Relaxed surfaces of ReNb2B2 (P4/mbm)

Miller indices refer to the conventional cell with roughly a = 6.0 Å, c = 3.4 Å. A slab's termination, or an adsorbate's site, needn't be the most stable one. Unless it was free, the lattice is the bulk crystal's, which may come from another functional.

A (201) slab (20 B, 20 Nb and 10 Re atoms), relaxed in PBEsol:
50
Lattice="6.0009 0 0 0 8.8878 0 0 0 24.6289" pbc="T T F"
B 3.725 2.852 7.512
B 5.276 7.296 7.512
Nb 4.137 0.498 7.676
Nb 4.864 4.942 7.676
Re 5.963 2.456 7.983
Re 3.038 6.899 7.983
B 2.327 1.992 8.152
Nb 1.99 4.383 8.208
B 0.673 6.435 8.152
Nb 1.01 8.827 8.208
B 5.331 0.832 9.642
B 3.67 5.276 9.642
Nb 4.055 2.898 9.829
Nb 4.946 7.342 9.829
Re 3.001 0.391 10.069
Re 0 4.835 10.069
Nb 1.064 2.317 10.394
Nb 1.937 6.761 10.394
B 2.316 4.382 10.574
B 0.684 8.826 10.574
B 5.336 3.265 11.828
B 3.666 7.709 11.828
Nb 4.948 0.875 11.996
Nb 4.053 5.319 11.996
Re 3 2.81 12.314
Re 0 7.254 12.314
Nb 1.948 0.302 12.632
Nb 1.052 4.746 12.632
B 0.665 2.355 12.801
B 2.335 6.799 12.801
B 3.685 1.238 14.054
B 5.317 5.682 14.054
Nb 4.937 3.303 14.235
Nb 4.064 7.747 14.235
Re 0 0.786 14.56
Re 3 5.23 14.56
Nb 1.946 2.723 14.799
Nb 1.055 7.166 14.799
B 2.331 0.345 14.987
B 0.669 4.789 14.987
Nb 4.01 1.237 16.421
Nb 4.991 5.681 16.421
B 3.674 3.629 16.477
B 5.328 8.073 16.477
Re 0.038 3.165 16.646
Re 2.963 7.609 16.646
Nb 1.137 0.678 16.953
Nb 1.864 5.122 16.953
B 2.276 2.768 17.117
B 0.725 7.212 17.117

A (211) slab (40 B, 40 Nb and 20 Re atoms), relaxed in PBEsol:
100
Lattice="8.8878 0 0 -4.0517 12.792 0 0 0 25.1627" pbc="T T F"
Re 8.838 0.024 7.616
Nb -0.102 5.548 8.166
B 6.456 5.9 8.184
Nb 2.313 11.927 8.163
B -0.038 12.267 8.176
B 2.843 2.803 8.348
B 5.265 9.158 8.34
Nb -2.102 11.024 8.434
Re 6.897 3.638 8.529
Nb 4.377 4.648 8.454
Re 0.402 9.988 8.535
B 4.383 10.676 8.515
Nb 0.499 2.438 8.582
Nb 2.915 8.827 8.584
B 7.275 1.286 8.662
B 1.97 4.281 8.662
Nb 4.9 1.674 8.789
B 0.782 7.666 8.801
Nb -1.549 8.082 8.798
Re 2.443 0.745 9.335
Re 4.873 7.148 9.399
Nb 2.345 6.287 10.011
Nb 4.726 12.663 10.099
B 6.384 0.323 10.165
B -0.062 6.726 10.156
B 5.278 3.549 10.288
B -1.204 9.94 10.307
Re 0.398 4.364 10.479
Nb 6.756 5.442 10.487
Re 2.806 10.733 10.481
Nb 0.285 11.831 10.482
Nb 2.901 3.25 10.625
Nb 5.305 9.652 10.617
B 4.38 5.15 10.741
B -2.097 11.544 10.727
B 0.848 1.987 10.849
Nb 7.358 2.411 10.867
B 3.263 8.387 10.85
Nb 0.876 8.807 10.892
Re 4.843 1.543 11.519
Re -1.637 7.937 11.538
Nb 2.334 0.658 12.181
B -0.057 1.072 12.228
Nb 4.744 7.048 12.193
B 2.363 7.448 12.197
B -1.177 4.303 12.34
B 1.24 10.702 12.345
Nb 0.3 6.212 12.511
Nb 2.714 12.608 12.522
Re 2.81 5.113 12.581
Nb -1.145 10.409 12.64
Re 5.228 11.509 12.581
Nb 5.321 4.014 12.652
B 6.798 5.922 12.823
B 0.329 12.315 12.818
B 5.677 9.153 12.935
B 3.258 2.777 12.966
Nb 0.877 3.177 12.969
Nb 3.286 9.567 12.981
Re 7.258 2.288 13.625
Re 0.778 8.682 13.643
Nb 4.744 1.419 14.27
B 2.358 1.838 14.312
Nb -1.737 7.815 14.296
B 4.773 8.238 14.313
B 1.24 5.076 14.422
B 3.666 11.473 14.436
Nb 0.316 0.573 14.546
Nb 2.72 6.975 14.538
Nb -1.135 4.783 14.675
Re 5.223 5.861 14.684
Nb 1.284 11.186 14.681
Re -1.237 12.284 14.682
B 6.825 0.286 14.856
B 0.342 6.676 14.874
B 5.682 3.5 15.006
B -0.764 9.902 14.998
Nb -3.157 10.354 15.064
Nb 3.276 3.938 15.152
Re 0.748 3.078 15.763
Re 3.177 9.48 15.828
Nb 7.17 2.143 16.365
B 4.839 2.559 16.361
Nb 0.72 8.551 16.374
B 3.651 5.944 16.501
B -1.655 8.939 16.501
Re 5.219 0.237 16.628
Nb 2.706 1.398 16.578
Re -1.277 6.587 16.633
Nb 5.122 7.788 16.581
B -2.814 12.341 16.648
Nb 1.243 5.577 16.708
Nb 3.671 11.993 16.728
B 0.356 1.068 16.822
B 2.778 7.423 16.815
B -0.835 4.326 16.979
Nb 5.723 4.678 16.996
B 1.607 10.751 16.987
Nb -0.744 11.09 16.999
Re -3.217 10.202 17.547

A (110) slab (12 B, 12 Nb and 6 Re atoms), relaxed in PBEsol with the first 10 atoms held:
30
Lattice="3.278 0 0 0 8.4865 0 0 0 26.9739" pbc="T T F"
Nb 1.639 2.122 11.633
Re 0 0 12.265
Re 0 4.243 12.265
Nb 1.639 6.365 12.896
B 0 2.122 13.432
Nb 1.639 0.631 14.386
Nb 1.639 3.612 14.386
B 0 5.41 14.386
B 0 7.319 14.386
B 0 2.122 15.341
Nb 1.639 6.365 7.486
Re 0 4.317 8.084
Re 0 8.413 8.084
Nb 1.639 2.122 8.625
B 0 6.365 9.188
B 0 1.19 10.126
B 0 3.054 10.126
Nb 1.639 4.856 10.132
Nb 1.639 7.874 10.132
B 0 6.365 11.103
Nb 1.639 6.365 15.896
Re 0 4.254 16.494
Re 0 8.475 16.494
Nb 1.639 2.122 17.196
B 0 6.365 17.647
B 0 1.189 18.513
B 0 3.054 18.513
Nb 1.639 4.853 18.687
Nb 1.639 7.876 18.687
B 0 6.365 19.361

A (111) slab (16 B, 16 Nb and 8 Re atoms), relaxed in PBEsol with the first 16 atoms held:
40
Lattice="6.8378 0 0 1.5715 6.6548 0 0 0 24.9588" pbc="T T F"
Nb 3.556 5.519 10.756
B 1.654 4.015 10.954
Nb 1.201 1.755 11.667
Re 3.695 2.924 11.667
Nb 6.189 4.093 11.667
Re 7.899 6.251 11.667
B 5.736 1.833 12.381
Nb 3.834 0.328 12.578
B 4.287 4.881 12.964
B 3.102 6.378 12.964
Nb 1.984 4.276 13.35
B 6.92 2.771 13.548
Nb 6.467 0.512 14.261
Re 2.123 1.68 14.261
Nb 4.617 2.849 14.261
Re 6.328 5.008 14.261
Nb 6.954 2.798 7.573
B 5.87 0.839 7.931
B 4.799 2.193 7.931
Nb 3.6 0.143 8.255
B 3.281 5.302 8.452
Re 1.093 0.849 8.998
Nb 2.82 3.001 9.046
Re 5.282 4.196 8.998
Nb 7.773 5.383 9.046
B 7.336 3.1 9.788
Nb 5.434 1.595 10.081
B 3.118 0.972 10.378
B 5.867 6.138 10.378
B 4.175 0.598 14.952
Nb 3.827 5.734 15.142
B 2.672 3.649 15.608
B 1.532 5.089 15.608
Nb 7.231 3.017 15.932
B 5.374 1.547 16.226
Re 0.636 0.383 16.731
Re 4.724 3.859 16.731
Nb 3.095 1.618 16.763
Nb 6.491 5.968 16.763
B 4.21 6.037 17.394

A (221) slab (24 B, 24 Nb and 12 Re atoms), relaxed in PBEsol with the first 22 atoms held:
60
Lattice="8.4865 0 0 4.2432 7.8095 0 0 0 25.026" pbc="T T F"
Nb 2.122 2.165 10.511
B 6.365 3.832 10.952
Nb 4.875 5.727 11.041
Nb 7.855 5.727 11.041
B 6.365 7.622 11.131
Nb 6.365 1.479 11.571
Re 4.243 3.198 11.932
Re 8.486 3.198 11.932
B 9.654 7.103 11.932
B 11.563 7.103 11.932
Nb 10.608 4.917 12.293
B 6.365 6.584 12.733
Nb 0.631 0.67 12.823
Nb 3.612 0.67 12.823
B 2.122 2.564 12.912
Nb 6.365 4.231 13.353
B 5.41 2.046 13.713
B 7.319 2.046 13.713
Re 4.243 5.95 13.713
Re 8.486 5.95 13.713
Nb 10.608 7.669 14.074
B 2.122 1.527 14.514
B 10.608 6.197 7.503
Nb 4.912 0.283 7.616
Nb 7.818 0.283 7.616
B 6.365 1.955 7.75
Nb 2.122 3.831 8.096
B 1.231 1.561 8.397
B 3.012 1.561 8.397
Re 4.167 5.565 8.461
Re 8.563 5.565 8.461
Nb 6.365 7.223 8.789
Nb 4.853 2.996 9.157
Nb 7.877 2.996 9.157
B 6.365 4.878 9.231
B 6.365 1.07 9.265
Nb 10.608 6.527 9.835
Re 4.231 0.458 10.165
Re 8.499 0.458 10.165
B 3.072 4.336 10.169
B 9.658 4.336 10.169
Nb 3.62 3.43 14.629
Nb 9.11 3.43 14.629
B 10.608 5.333 14.714
Nb 6.365 6.99 15.047
B 5.417 4.819 15.466
B 7.313 4.819 15.466
Re 4.254 0.907 15.609
Re 8.476 0.907 15.609
Nb 6.365 2.599 15.86
B 6.365 0.242 16.367
B 10.608 4.316 16.43
Nb 3.649 6.184 16.383
Nb 9.081 6.184 16.383
Nb 2.122 1.916 16.813
Re 4.268 3.683 17.093
Re 8.462 3.683 17.093
B 5.51 7.541 17.149
B 7.22 7.541 17.149
Nb 6.365 5.397 17.512

A (301) slab (24 B, 24 Nb and 12 Re atoms), relaxed in PBEsol:
60
Lattice="6.0009 0 0 0 11.5204 0 0 0 25.3235" pbc="T T F"
B 3.726 8.687 7.607
Nb 2.007 10.314 8.011
Nb 4.106 6.452 8.135
Re 5.942 8.496 8.089
B 5.271 4.399 8.367
B 2.322 8.036 8.392
Nb 0.985 6.034 8.767
Nb 4.875 2.114 8.945
Re 3.018 4.088 8.9
B 3.699 0.013 9.204
B 0.656 3.675 9.209
Nb 2.005 1.659 9.592
Re 0.016 11.235 9.636
Nb 4.091 9.284 9.778
B 5.326 7.195 9.978
B 2.348 10.862 10.244
Re 2.987 6.835 10.507
Nb 1.07 8.805 10.458
Nb 4.942 4.874 10.632
B 3.676 2.814 10.836
B 0.673 6.49 11.075
Re 5.998 2.45 11.334
Nb 1.938 4.418 11.295
Nb 4.057 0.504 11.467
B 5.329 9.977 11.692
B 2.326 2.118 11.927
Nb 1.04 0.07 12.156
Nb 4.938 7.674 12.296
Re 2.992 9.624 12.253
B 3.655 5.618 12.515
B 0.654 9.281 12.809
Nb 1.937 7.225 13.028
Re 5.992 5.275 13.07
Nb 4.04 3.308 13.167
B 5.326 1.261 13.397
B 2.328 4.922 13.631
Nb 1.056 2.875 13.856
Re 2.998 0.929 13.99
Nb 4.938 10.481 14.029
B 3.674 8.409 14.249
B 0.676 0.565 14.488
Nb 1.942 10.025 14.691
Re 5.987 8.064 14.817
Nb 4.07 6.093 14.866
B 5.348 4.037 15.08
B 2.325 7.703 15.345
Nb 1.091 5.615 15.546
Nb 5.005 1.72 15.731
Re 3.016 3.664 15.687
B 0.699 3.366 16.12
B 3.657 11.224 16.115
Nb 1.875 1.264 16.378
Re 0.018 10.811 16.424
Nb 3.986 8.865 16.556
B 5.322 6.863 16.932
B 2.271 10.5 16.956
Re 2.942 6.403 17.235
Nb 1.105 8.447 17.188
Nb 5.007 4.585 17.312
B 0.725 6.212 17.717
